Relaxed structures from a DFT study of the L12 Al3Sc(111) / 3.5 N atoms per nm² / L12 Al3Sc(111) junction

They can include metastable forms and reference structures, such as a clean host or a free molecule. Learned potentials proposed many of the starting structures, and made any amorphous part.

The stack (Al90N3Sc30), relaxed in r2SCAN under constraints:
123
Lattice="10.0101 0 0 -5.005 8.669 0 0 0 35" pbc="T T F"
Al 1.668 0 6.5
Sc 6.673 0 6.5
Al -0.834 1.445 6.5
Al 4.171 1.445 6.5
Sc 1.668 2.89 6.5
Al 6.673 2.89 6.5
Al -0.834 4.335 6.5
Al 4.171 4.335 6.5
Sc -3.337 5.779 6.5
Al 1.668 5.779 6.5
Al -0.834 7.224 6.5
Al 4.171 7.224 6.5
Sc 3.337 0 8.859
Al 8.342 0 8.859
Al 0.834 1.445 8.859
Al 5.839 1.445 8.859
Sc -1.668 2.89 8.859
Al 3.337 2.89 8.859
Al 0.834 4.335 8.859
Al 5.839 4.335 8.859
Al -1.668 5.779 8.859
Sc 3.337 5.779 8.859
Al -4.171 7.224 8.859
Al 0.834 7.224 8.859
Al 2.509 1.441 11.233
Al 7.506 1.439 11.216
Al 0.007 2.89 11.215
Al -2.504 4.34 11.216
Al 2.509 4.338 11.233
Al 5.001 5.782 11.233
Al -2.501 7.23 11.233
Al 2.504 7.219 11.232
Al -0.004 8.667 11.233
Sc 5 2.89 11.252
Sc 0.003 5.784 11.252
Sc -5.002 8.664 11.252
Al 1.681 0.004 13.604
Al -0.82 1.423 13.567
Al 4.17 1.432 13.606
Sc 1.686 2.89 13.608
Al 6.649 2.89 13.567
Al 4.17 4.348 13.606
Al -0.82 4.357 13.567
Sc -3.342 5.791 13.609
Al 1.681 5.775 13.604
Al -0.843 7.233 13.605
Al 4.162 7.215 13.605
Sc 1.663 8.657 13.609
Sc -1.667 2.89 15.798
Sc 3.337 0.001 15.996
Al 8.345 0.018 15.982
Al 0.818 1.452 15.981
Al 5.855 1.456 15.981
Al 3.44 2.89 16.023
Al 0.818 4.327 15.981
Al 5.856 4.324 15.981
Al -1.665 5.761 15.982
Sc 3.338 5.779 15.996
Al 0.784 7.136 16.024
Al -4.222 7.313 16.025
N 7.517 1.459 17.202
N -0.015 2.89 17.199
N -2.493 4.32 17.202
Al -0.823 1.427 18.301
Al 6.654 2.89 18.301
Al -0.823 4.352 18.301
Al 1.669 0.001 18.364
Al 4.172 1.443 18.364
Al 4.172 4.336 18.365
Al 1.669 5.778 18.364
Al -0.834 7.224 18.364
Al 4.171 7.224 18.365
Sc 1.753 2.89 18.462
Sc -3.378 5.851 18.465
Sc 1.627 8.597 18.465
Sc -0.009 0.018 20.695
Sc 5.026 2.89 20.693
Sc -0.009 5.762 20.695
Al 2.515 1.442 20.793
Al 7.519 1.465 20.763
Al -0.024 2.89 20.763
Al -2.491 4.314 20.763
Al 2.515 4.337 20.793
Al 4.994 5.79 20.793
Al -2.507 7.237 20.794
Al 2.498 7.211 20.794
Al -0.011 8.658 20.793
Sc 3.335 0 23.138
Al 8.34 -0.001 23.126
Al 0.834 1.445 23.125
Al 5.838 1.444 23.125
Al 3.342 2.89 23.132
Sc 8.34 2.89 23.118
Al 0.834 4.335 23.125
Al 5.838 4.336 23.125
Al -1.67 5.78 23.126
Sc 3.335 5.779 23.138
Al -4.174 7.229 23.132
Al 0.831 7.219 23.132
Al 1.666 0 25.504
Sc 6.671 0 25.504
Al 4.168 1.445 25.504
Al 9.173 1.445 25.504
Sc 1.666 2.89 25.504
Al 6.671 2.89 25.504
Al -0.837 4.335 25.504
Al 4.168 4.335 25.504
Al 1.666 5.78 25.504
Sc 6.671 5.78 25.504
Al -0.837 7.224 25.504
Al 4.168 7.224 25.504
Al 5.002 0 27.863
Sc 10.007 0 27.863
Al 2.5 1.445 27.863
Al 7.505 1.445 27.863
Al -0.003 2.89 27.863
Sc 5.002 2.89 27.863
Al 2.5 4.335 27.863
Al 7.505 4.335 27.863
Sc -0.003 5.78 27.863
Al 5.002 5.78 27.863
Al -2.505 7.224 27.863
Al 2.5 7.224 27.863

The stack (Al90N3Sc30), relaxed in r2SCAN under constraints:
123
Lattice="10.0101 0 0 -5.005 8.669 0 0 0 35" pbc="T T F"
Al 1.668 0 6.5
Sc 6.673 0 6.5
Al -0.834 1.445 6.5
Al 4.171 1.445 6.5
Sc 1.668 2.89 6.5
Al 6.673 2.89 6.5
Al -0.834 4.335 6.5
Al 4.171 4.335 6.5
Sc -3.337 5.779 6.5
Al 1.668 5.779 6.5
Al -0.834 7.224 6.5
Al 4.171 7.224 6.5
Sc 3.337 0 8.859
Al 8.342 0 8.859
Al 0.834 1.445 8.859
Al 5.839 1.445 8.859
Sc -1.668 2.89 8.859
Al 3.337 2.89 8.859
Al 0.834 4.335 8.859
Al 5.839 4.335 8.859
Al -1.668 5.779 8.859
Sc 3.337 5.779 8.859
Al -4.171 7.224 8.859
Al 0.834 7.224 8.859
Al 2.509 1.441 11.213
Al 7.509 1.439 11.242
Al -0.01 2.887 11.224
Sc 4.999 2.897 11.243
Al 2.505 4.344 11.216
Al 7.504 4.331 11.215
Al 5 5.784 11.228
Al -2.496 7.228 11.221
Al 2.506 7.228 11.248
Al 0.016 8.665 11.227
Sc 0.008 0.003 11.267
Sc 0.001 5.768 11.252
Al 1.681 0.006 13.62
Al -0.816 1.458 13.628
Al 4.174 1.459 13.57
Sc 1.682 2.897 13.564
Al 6.66 2.889 13.575
Al -0.841 4.312 13.598
Al 4.158 4.358 13.596
Al 1.683 5.778 13.59
Sc 6.673 5.767 13.587
Al -0.831 7.196 13.572
Al 4.178 7.225 13.605
Sc 1.678 8.667 13.685
Sc 8.242 2.918 15.945
Sc -1.559 8.667 15.877
Al 8.53 0.005 16.004
Al 0.869 1.521 15.988
Al 5.773 1.588 15.952
Al 3.309 2.88 15.973
Al 0.799 4.294 15.969
Al 5.753 4.313 15.987
Al -1.674 5.813 15.967
Sc 3.322 5.789 15.986
Al 0.795 7.06 15.984
Al -4.131 7.257 15.964
N 2.489 1.446 17.23
N -0.005 2.927 17.23
N -2.512 7.263 17.203
Al 1.663 0.01 18.325
Sc 6.639 0.027 18.261
Al 4.162 1.497 18.327
Al 9.158 1.465 18.326
Al -0.835 7.199 18.319
Al 4.15 7.25 18.335
Al 6.627 2.898 18.36
Al -0.853 4.327 18.364
Al 4.17 4.375 18.368
Al 1.676 5.831 18.36
Sc 6.642 5.717 18.452
Sc 1.687 2.981 18.558
Sc 0.006 0.024 20.675
Al 4.96 0.018 20.719
Al 7.462 1.463 20.722
Sc 4.961 2.919 20.712
Sc -0.019 5.781 20.701
Al 2.47 7.28 20.717
Al 2.507 1.437 20.802
Al -0.047 2.906 20.806
Al 7.478 4.314 20.786
Al 2.495 4.394 20.83
Al 4.975 5.803 20.777
Al -2.503 7.242 20.76
Sc 3.32 0.011 23.109
Al 8.314 0.025 23.106
Al 0.81 1.457 23.118
Al 5.816 1.454 23.109
Al 3.319 2.913 23.132
Sc 8.31 2.9 23.116
Al 0.81 4.361 23.13
Al 5.814 4.356 23.126
Al -1.689 5.792 23.12
Sc 3.312 5.82 23.123
Al 5.819 7.246 23.114
Al 0.815 7.252 23.11
Al 1.644 0.02 25.494
Sc 6.649 0.02 25.494
Al 4.146 1.465 25.494
Al 9.151 1.465 25.494
Sc 1.644 2.91 25.494
Al 6.649 2.91 25.494
Al -0.859 4.355 25.494
Al 4.146 4.355 25.494
Al 1.644 5.8 25.494
Sc 6.649 5.8 25.494
Al -0.859 7.245 25.494
Al 4.146 7.245 25.494
Al 4.98 0.02 27.853
Sc 9.985 0.02 27.853
Al 2.478 1.465 27.853
Al 7.483 1.465 27.853
Al -0.025 2.91 27.853
Sc 4.98 2.91 27.853
Al 2.478 4.355 27.853
Al 7.483 4.355 27.853
Sc -0.025 5.8 27.853
Al 4.98 5.8 27.853
Al -2.527 7.245 27.853
Al 2.478 7.245 27.853

The stack (Al90N3Sc30), relaxed in r2SCAN under constraints:
123
Lattice="10.0101 0 0 -5.005 8.669 0 0 0 35" pbc="T T F"
Al 1.668 0 6.5
Sc 6.673 0 6.5
Al -0.834 1.445 6.5
Al 4.171 1.445 6.5
Sc 1.668 2.89 6.5
Al 6.673 2.89 6.5
Al -0.834 4.335 6.5
Al 4.171 4.335 6.5
Sc -3.337 5.779 6.5
Al 1.668 5.779 6.5
Al -0.834 7.224 6.5
Al 4.171 7.224 6.5
Sc 3.337 0 8.859
Al 8.342 0 8.859
Al 0.834 1.445 8.859
Al 5.839 1.445 8.859
Sc -1.668 2.89 8.859
Al 3.337 2.89 8.859
Al 0.834 4.335 8.859
Al 5.839 4.335 8.859
Al -1.668 5.779 8.859
Sc 3.337 5.779 8.859
Al -4.171 7.224 8.859
Al 0.834 7.224 8.859
Sc 9.993 0.011 11.23
Al 2.5 1.45 11.223
Al 7.508 1.452 11.246
Al -0.006 2.891 11.243
Sc 5.017 2.891 11.236
Al -2.492 4.329 11.243
Al 2.51 4.329 11.232
Sc 0.004 5.768 11.244
Al 5.007 5.782 11.227
Al -2.507 7.221 11.221
Al 2.5 7.223 11.238
Al 0.009 8.666 11.233
Al 1.627 0.008 13.522
Al 4.188 1.464 13.546
Al -0.822 7.188 13.549
Al 9.153 1.471 13.636
Al 6.687 2.909 13.63
Al 4.212 4.321 13.567
Al -0.819 4.353 13.634
Sc -3.33 5.803 13.641
Al 1.662 5.76 13.593
Al 4.172 7.231 13.575
Sc 1.687 2.88 13.652
Sc 1.654 8.649 13.676
Sc 3.257 0.001 15.794
Sc 3.417 5.745 15.902
Al 8.341 0.004 16.017
Al 0.797 1.436 15.993
Al 5.842 1.442 16.026
Al 3.362 2.872 15.989
Al 0.866 4.295 16.032
Al 5.865 4.35 15.992
Al -1.697 5.784 16.023
Al 0.838 7.203 16.026
Al 5.815 7.217 15.985
Sc -1.663 2.906 16.091
N 4.153 1.438 17.121
N -0.817 7.208 17.122
N 1.652 5.778 17.15
Al 7.42 1.257 18.35
Al 2.567 1.426 18.383
Al 0.172 2.814 18.368
Sc 5.042 2.963 18.407
Al 2.488 4.329 18.385
Al 7.429 4.435 18.401
Al 5.078 5.814 18.366
Al -2.468 7.216 18.379
Al 2.464 7.178 18.39
Al -0.071 8.649 18.365
Sc -4.995 8.658 18.367
Sc -0.041 5.656 18.475
Al 5.832 1.408 20.724
Sc 8.353 2.853 20.669
Al 0.836 7.187 20.733
Al 3.343 8.635 20.748
Al 0.839 1.402 20.763
Al 3.372 2.857 20.756
Al 0.869 4.289 20.781
Al 5.858 4.317 20.778
Sc 3.362 5.746 20.767
Al -1.67 5.755 20.784
Al 5.838 7.218 20.757
Sc -1.667 8.634 20.788
Al 4.191 1.424 23.13
Al 9.183 1.415 23.106
Sc 1.689 2.853 23.103
Al 6.691 2.858 23.113
Al -0.826 4.29 23.126
Al 4.189 4.306 23.139
Al 1.676 5.747 23.133
Sc 6.681 5.759 23.111
Al -0.82 7.188 23.14
Al 4.182 7.202 23.127
Al -3.334 8.642 23.137
Sc 1.673 8.634 23.086
Al 2.514 1.415 25.495
Al 7.519 1.415 25.495
Al 0.012 2.86 25.495
Sc 5.017 2.86 25.495
Al 2.514 4.305 25.495
Al 7.519 4.305 25.495
Sc 0.012 5.75 25.495
Al 5.017 5.75 25.495
Al -2.491 7.194 25.495
Al 2.514 7.194 25.495
Al 0.012 8.639 25.495
Sc 5.017 8.639 25.495
Al 0.846 1.415 27.854
Al 5.851 1.415 27.854
Al 3.349 2.86 27.854
Sc 8.354 2.86 27.854
Al 0.846 4.305 27.854
Al 5.851 4.305 27.854
Al -1.656 5.75 27.854
Sc 3.349 5.75 27.854
Al 0.846 7.194 27.854
Al 5.851 7.194 27.854
Sc -1.656 8.639 27.854
Al 3.349 8.639 27.854

The stack (Al90N3Sc30), relaxed in r2SCAN under constraints:
123
Lattice="10.0101 0 0 -5.005 8.669 0 0 0 35" pbc="T T F"
Al 1.668 0 6.5
Sc 6.673 0 6.5
Al -0.834 1.445 6.5
Al 4.171 1.445 6.5
Sc 1.668 2.89 6.5
Al 6.673 2.89 6.5
Al -0.834 4.335 6.5
Al 4.171 4.335 6.5
Sc -3.337 5.779 6.5
Al 1.668 5.779 6.5
Al -0.834 7.224 6.5
Al 4.171 7.224 6.5
Sc 3.337 0 8.859
Al 8.342 0 8.859
Al 0.834 1.445 8.859
Al 5.839 1.445 8.859
Sc -1.668 2.89 8.859
Al 3.337 2.89 8.859
Al 0.834 4.335 8.859
Al 5.839 4.335 8.859
Al -1.668 5.779 8.859
Sc 3.337 5.779 8.859
Al -4.171 7.224 8.859
Al 0.834 7.224 8.859
Al 2.509 1.43 11.216
Al 7.503 1.447 11.241
Al -0.014 2.893 11.216
Al 2.515 4.346 11.214
Al 7.507 4.33 11.23
Sc 0.005 5.774 11.25
Al 5.001 5.778 11.229
Al -2.503 7.222 11.221
Al 2.505 7.231 11.226
Al 0.004 8.667 11.233
Sc -0.002 0.01 11.252
Sc 4.996 2.884 11.265
Al 1.66 0.005 13.591
Al 4.143 1.426 13.629
Al -0.843 1.481 13.604
Sc 1.66 2.891 13.554
Al 6.679 2.899 13.614
Al -0.828 4.337 13.584
Al 4.173 4.32 13.611
Sc -3.335 5.779 13.622
Al 1.703 5.765 13.601
Al -0.837 7.215 13.579
Al 4.183 7.227 13.584
Sc 1.669 8.667 13.719
Sc 3.416 5.794 15.944
Al -4.205 7.297 15.948
Sc -1.712 8.575 15.942
Al 8.557 0.067 15.988
Al 0.889 1.465 15.965
Al 5.717 1.617 15.972
Al 3.263 2.87 15.983
Sc -1.6 2.969 15.982
Al 0.912 4.32 15.962
Al 5.811 4.268 15.96
Al -1.607 5.75 15.973
Al 0.737 7.024 15.955
N 1.667 8.657 15.954
N 2.474 1.45 17.238
N 2.497 4.31 17.235
Sc 1.631 8.649 18.208
Al 1.622 0.009 18.34
Al 4.132 1.417 18.336
Al 6.641 2.898 18.304
Al 4.146 4.335 18.345
Al 1.653 5.769 18.335
Sc 6.635 5.799 18.306
Al -0.869 7.192 18.345
Al 4.148 7.253 18.34
Al 9.105 1.452 18.356
Al -0.901 4.357 18.375
Sc 1.561 2.89 18.557
Sc 9.975 0.021 20.695
Al 7.44 1.437 20.713
Sc 4.941 2.89 20.679
Al 7.441 4.341 20.717
Sc -0.033 5.762 20.699
Al 4.952 5.804 20.719
Al -2.529 7.231 20.725
Al 2.473 7.231 20.72
Al -0.043 8.647 20.713
Al 2.469 1.417 20.8
Al -0.101 2.895 20.811
Al 2.474 4.368 20.799
Al 8.288 0.006 23.096
Al 0.78 1.443 23.114
Al 5.788 1.44 23.093
Al 3.296 2.891 23.108
Sc 8.272 2.894 23.103
Al 0.783 4.342 23.113
Al 5.788 4.343 23.096
Al -1.723 5.78 23.097
Sc 3.298 5.792 23.095
Al 0.795 7.228 23.096
Al 5.798 7.225 23.098
Sc -1.709 8.662 23.096
Al 1.621 0.003 25.476
Sc 6.626 0.003 25.476
Al 4.123 1.448 25.476
Al 9.129 1.448 25.476
Sc 1.621 2.893 25.476
Al 6.626 2.893 25.476
Al -0.882 4.338 25.476
Al 4.123 4.338 25.476
Al 1.621 5.782 25.476
Sc 6.626 5.782 25.476
Al -0.882 7.227 25.476
Al 4.123 7.227 25.476
Al 4.958 0.003 27.835
Sc 9.963 0.003 27.835
Al 2.455 1.448 27.835
Al 7.46 1.448 27.835
Al -0.047 2.893 27.835
Sc 4.958 2.893 27.835
Al 2.455 4.338 27.835
Al 7.46 4.338 27.835
Sc -0.047 5.782 27.835
Al 4.958 5.782 27.835
Al -2.55 7.227 27.835
Al 2.455 7.227 27.835

The stack (Al90N3Sc30), relaxed in r2SCAN under constraints:
123
Lattice="10.0101 0 0 -5.005 8.669 0 0 0 35" pbc="T T F"
Al 1.668 0 6.5
Sc 6.673 0 6.5
Al -0.834 1.445 6.5
Al 4.171 1.445 6.5
Sc 1.668 2.89 6.5
Al 6.673 2.89 6.5
Al -0.834 4.335 6.5
Al 4.171 4.335 6.5
Sc -3.337 5.779 6.5
Al 1.668 5.779 6.5
Al -0.834 7.224 6.5
Al 4.171 7.224 6.5
Sc 3.337 0 8.859
Al 8.342 0 8.859
Al 0.834 1.445 8.859
Al 5.839 1.445 8.859
Sc -1.668 2.89 8.859
Al 3.337 2.89 8.859
Al 0.834 4.335 8.859
Al 5.839 4.335 8.859
Al -1.668 5.779 8.859
Sc 3.337 5.779 8.859
Al -4.171 7.224 8.859
Al 0.834 7.224 8.859
Al 2.505 1.438 11.217
Al 7.503 1.433 11.221
Al -0.006 2.891 11.215
Al -2.496 4.329 11.215
Al 2.51 4.345 11.227
Al 4.998 5.778 11.217
Al -2.496 7.235 11.228
Al 2.501 7.223 11.245
Sc -5.001 8.666 11.25
Al 0.001 8.667 11.245
Sc 5 2.892 11.25
Sc 0.002 5.783 11.268
Al -0.819 1.446 13.572
Al 4.146 1.43 13.604
Sc 1.674 2.887 13.579
Al 6.668 2.902 13.573
Al -0.827 4.345 13.6
Al 4.171 4.325 13.592
Al 1.686 5.774 13.626
Sc 6.671 5.78 13.58
Al -0.847 7.236 13.627
Al 4.172 7.195 13.604
Al -3.346 8.662 13.591
Sc 6.678 0.008 13.729
Sc 8.321 2.852 15.873
Sc 3.23 0.01 15.993
N 6.693 0.037 15.961
Al 0.812 1.483 15.98
Al 5.677 1.615 15.967
Al 3.335 2.891 15.993
Al 0.812 4.317 15.973
Al 5.885 4.334 15.98
Sc 3.399 5.69 15.993
Al -1.671 5.751 15.973
Al 0.738 7.057 16.025
Al -4.168 7.224 15.993
Al 3.564 8.614 15.967
N -0.004 2.912 17.208
N -2.478 4.344 17.21
Sc 6.704 0.053 18.226
Al -0.79 1.462 18.339
Al 6.666 2.937 18.34
Al -0.804 4.386 18.299
Al 1.694 5.826 18.339
Al -0.808 7.27 18.34
Al 1.679 0.021 18.389
Al 4.173 1.457 18.355
Al 4.184 4.357 18.389
Al 4.182 7.233 18.353
Sc 1.753 2.909 18.472
Sc -3.363 5.86 18.473
Sc 0.027 0.04 20.712
Al 5.043 0.037 20.724
Al 7.537 1.496 20.719
Sc 5.025 2.934 20.711
Sc 0.011 5.798 20.676
Al 2.513 7.278 20.724
Al 2.542 1.465 20.789
Al 0 2.921 20.766
Al -2.477 4.353 20.767
Al 2.533 4.386 20.779
Al 4.999 5.825 20.791
Al -2.475 7.277 20.778
Sc 3.363 0.033 23.116
Al 8.355 0.037 23.109
Al 0.854 1.477 23.118
Al 5.86 1.475 23.108
Sc -1.654 2.92 23.099
Al 3.357 2.925 23.121
Al 0.85 4.374 23.112
Al 5.854 4.371 23.117
Al -1.646 5.815 23.113
Sc 3.346 5.822 23.117
Al -4.154 7.261 23.122
Al 0.854 7.262 23.103
Al 1.684 0.033 25.488
Sc 6.689 0.033 25.488
Al -0.819 1.478 25.488
Al 4.186 1.478 25.488
Sc 1.684 2.923 25.488
Al 6.689 2.923 25.488
Al -0.819 4.368 25.488
Al 4.186 4.368 25.488
Sc -3.322 5.813 25.488
Al 1.684 5.813 25.488
Al -0.819 7.258 25.488
Al 4.186 7.258 25.488
Sc 0.015 0.033 27.847
Al 5.02 0.033 27.847
Al 2.518 1.478 27.847
Al 7.523 1.478 27.847
Al 0.015 2.923 27.847
Sc 5.02 2.923 27.847
Al -2.487 4.368 27.847
Al 2.518 4.368 27.847
Sc 0.015 5.813 27.847
Al 5.02 5.813 27.847
Al -2.487 7.258 27.847
Al 2.518 7.258 27.847

The stack (Al90N3Sc30), relaxed in r2SCAN under constraints:
123
Lattice="10.0101 0 0 -5.005 8.669 0 0 0 35" pbc="T T F"
Al 1.668 0 6.5
Sc 6.673 0 6.5
Al -0.834 1.445 6.5
Al 4.171 1.445 6.5
Sc 1.668 2.89 6.5
Al 6.673 2.89 6.5
Al -0.834 4.335 6.5
Al 4.171 4.335 6.5
Sc -3.337 5.779 6.5
Al 1.668 5.779 6.5
Al -0.834 7.224 6.5
Al 4.171 7.224 6.5
Sc 3.337 0 8.859
Al 8.342 0 8.859
Al 0.834 1.445 8.859
Al 5.839 1.445 8.859
Sc -1.668 2.89 8.859
Al 3.337 2.89 8.859
Al 0.834 4.335 8.859
Al 5.839 4.335 8.859
Al -1.668 5.779 8.859
Sc 3.337 5.779 8.859
Al -4.171 7.224 8.859
Al 0.834 7.224 8.859
Sc 10.004 0.008 11.248
Al 2.5 1.439 11.215
Al 7.513 1.458 11.219
Al -0.007 2.893 11.231
Al 2.507 4.337 11.22
Al 5.019 5.776 11.225
Al -2.5 7.219 11.239
Al 2.509 7.219 11.212
Al -0.01 8.667 11.221
Sc 5.008 2.88 11.258
Al -2.497 4.335 11.251
Sc 0.006 5.78 11.274
Sc 6.687 0.007 13.553
Al 4.168 1.419 13.592
Al -0.853 1.478 13.613
Sc 1.67 2.873 13.578
Al 6.702 2.892 13.61
Al -0.835 4.323 13.623
Al 4.173 4.308 13.572
Al 1.676 5.783 13.611
Al -0.818 7.238 13.623
Al 4.171 7.237 13.566
Al -3.345 8.666 13.577
Sc -3.331 5.781 13.665
Sc 3.253 0.025 15.929
Sc 3.424 5.778 15.852
Al 0.762 1.41 15.99
Al 5.809 1.415 15.967
Al 3.338 2.921 15.976
Al 5.804 4.193 15.997
Al 0.871 4.366 15.981
Al -1.492 5.786 16.015
Al 0.87 7.295 15.987
Al -4.227 7.353 15.976
Al 3.319 8.656 15.983
Sc 8.334 2.9 16.06
N 5 0.024 17.2
N 2.504 4.345 17.164
N 2.485 7.232 17.182
Al -0.754 4.513 18.347
Sc 6.662 5.794 18.303
Al -0.764 1.36 18.387
Al 4.184 1.458 18.386
Sc 1.634 2.831 18.436
Al 6.519 2.957 18.368
Al 4.113 4.351 18.394
Al 1.732 5.803 18.377
Al 4.135 7.242 18.378
Al -0.804 7.267 18.384
Al -3.417 8.65 18.376
Sc 6.701 0.105 18.51
Sc -1.679 2.921 20.698
Al 0.84 4.368 20.739
Al -1.691 5.813 20.738
Sc 3.309 0.038 20.787
Al 8.34 0.022 20.797
Al 0.814 1.467 20.788
Al 5.804 1.488 20.793
Al 3.299 2.928 20.771
Al 5.842 4.387 20.755
Sc 3.334 5.815 20.81
Al -4.165 7.22 20.752
Al 0.827 7.258 20.753
Sc -0.009 0.02 23.116
Al 4.995 0.031 23.144
Al 2.482 1.474 23.149
Al 7.496 1.487 23.138
Al -0.019 2.921 23.126
Sc 4.984 2.927 23.106
Al -2.515 4.367 23.113
Al 2.481 4.354 23.143
Sc -0.01 5.812 23.088
Al 5.004 5.806 23.144
Al -2.518 7.244 23.134
Al 2.485 7.261 23.151
Al 1.654 0.029 25.505
Sc 6.659 0.029 25.505
Al -0.848 1.474 25.505
Al 4.157 1.474 25.505
Sc 1.654 2.919 25.505
Al 6.659 2.919 25.505
Al -0.848 4.363 25.505
Al 4.157 4.363 25.505
Sc -3.351 5.808 25.505
Al 1.654 5.808 25.505
Al -0.848 7.253 25.505
Al 4.157 7.253 25.505
Sc 3.322 0.029 27.864
Al 8.328 0.029 27.864
Al 0.82 1.474 27.864
Al 5.825 1.474 27.864
Sc -1.683 2.919 27.864
Al 3.322 2.919 27.864
Al 0.82 4.363 27.864
Al 5.825 4.363 27.864
Al -1.683 5.808 27.864
Sc 3.322 5.808 27.864
Al -4.185 7.253 27.864
Al 0.82 7.253 27.864

The stack (Al90N3Sc30), relaxed in r2SCAN under constraints:
123
Lattice="10.0101 0 0 -5.005 8.669 0 0 0 35" pbc="T T F"
Al 1.668 0 6.5
Sc 6.673 0 6.5
Al -0.834 1.445 6.5
Al 4.171 1.445 6.5
Sc 1.668 2.89 6.5
Al 6.673 2.89 6.5
Al -0.834 4.335 6.5
Al 4.171 4.335 6.5
Sc -3.337 5.779 6.5
Al 1.668 5.779 6.5
Al -0.834 7.224 6.5
Al 4.171 7.224 6.5
Sc 3.337 0 8.859
Al 8.342 0 8.859
Al 0.834 1.445 8.859
Al 5.839 1.445 8.859
Sc -1.668 2.89 8.859
Al 3.337 2.89 8.859
Al 0.834 4.335 8.859
Al 5.839 4.335 8.859
Al -1.668 5.779 8.859
Sc 3.337 5.779 8.859
Al -4.171 7.224 8.859
Al 0.834 7.224 8.859
Al 2.511 1.44 11.229
Al 7.508 1.442 11.214
Al 0.005 2.89 11.212
Al -2.502 4.338 11.214
Al 2.511 4.34 11.229
Al 4.999 5.782 11.23
Al -2.499 7.233 11.229
Al 2.506 7.217 11.229
Al -0.006 8.668 11.23
Sc 5 2.89 11.258
Sc 0.004 5.786 11.258
Sc -5.001 8.664 11.258
Al 1.692 0.006 13.612
Al -0.817 1.42 13.562
Al 4.167 1.424 13.613
Sc 1.689 2.891 13.584
Al 6.645 2.891 13.563
Al -0.817 4.362 13.562
Al 4.167 4.357 13.613
Sc -3.342 5.795 13.586
Al 1.692 5.775 13.612
Al -0.847 7.242 13.612
Al 4.158 7.208 13.612
Sc 1.663 8.655 13.586
Sc -1.664 2.891 15.782
Sc 3.34 0.002 16.045
Al 8.353 0.017 15.981
Al 0.822 1.449 15.981
Al 5.852 1.46 15.982
Al 3.454 2.891 16.004
Al 0.822 4.333 15.981
Al 5.852 4.323 15.982
Al -1.657 5.766 15.981
Sc 3.34 5.781 16.045
Al 0.78 7.126 16.005
Al -4.224 7.325 16.005
N 7.508 1.441 17.13
N 0.01 2.891 17.129
N -2.502 4.342 17.13
Al 1.541 0.036 18.36
Al -0.867 1.511 18.354
Al 4.272 1.545 18.36
Sc 1.776 2.892 18.405
Al 6.751 2.892 18.354
Al 4.272 4.239 18.36
Al -0.867 4.272 18.354
Al 1.541 5.747 18.361
Sc -3.382 5.871 18.407
Al -0.791 7.094 18.359
Al 4.214 7.358 18.358
Sc 1.623 8.581 18.407
Sc 3.343 0.002 20.686
Al 8.327 0.018 20.719
Al 5.869 1.435 20.718
Al 0.839 1.474 20.721
Al 3.366 2.892 20.748
Al 0.839 4.31 20.721
Al 5.869 4.35 20.718
Al -1.683 5.767 20.719
Sc 3.343 5.783 20.686
Al -4.176 7.246 20.749
Al 0.829 7.207 20.75
Sc -1.663 2.892 20.796
Sc 0.001 0.013 23.069
Al 2.514 1.447 23.094
Al 7.506 1.434 23.111
Al 0.022 2.893 23.112
Sc 5.025 2.893 23.069
Al 2.515 4.339 23.094
Al -2.504 4.351 23.111
Sc 0.001 5.772 23.07
Al 5.007 5.788 23.095
Al -2.499 7.233 23.094
Al 2.506 7.221 23.094
Al 0.002 8.667 23.095
Al 1.677 0.004 25.465
Sc 6.682 0.004 25.465
Al -0.826 1.448 25.465
Al 4.179 1.448 25.465
Sc 1.677 2.893 25.465
Al 6.682 2.893 25.465
Al -0.826 4.338 25.465
Al 4.179 4.338 25.465
Sc -3.329 5.783 25.465
Al 1.677 5.783 25.465
Al -0.826 7.228 25.465
Al 4.179 7.228 25.465
Sc 3.345 0.004 27.824
Al 8.35 0.004 27.824
Al 0.842 1.448 27.824
Al 5.847 1.448 27.824
Sc -1.66 2.893 27.824
Al 3.345 2.893 27.824
Al 0.842 4.338 27.824
Al 5.847 4.338 27.824
Al -1.66 5.783 27.824
Sc 3.345 5.783 27.824
Al -4.163 7.228 27.824
Al 0.842 7.228 27.824
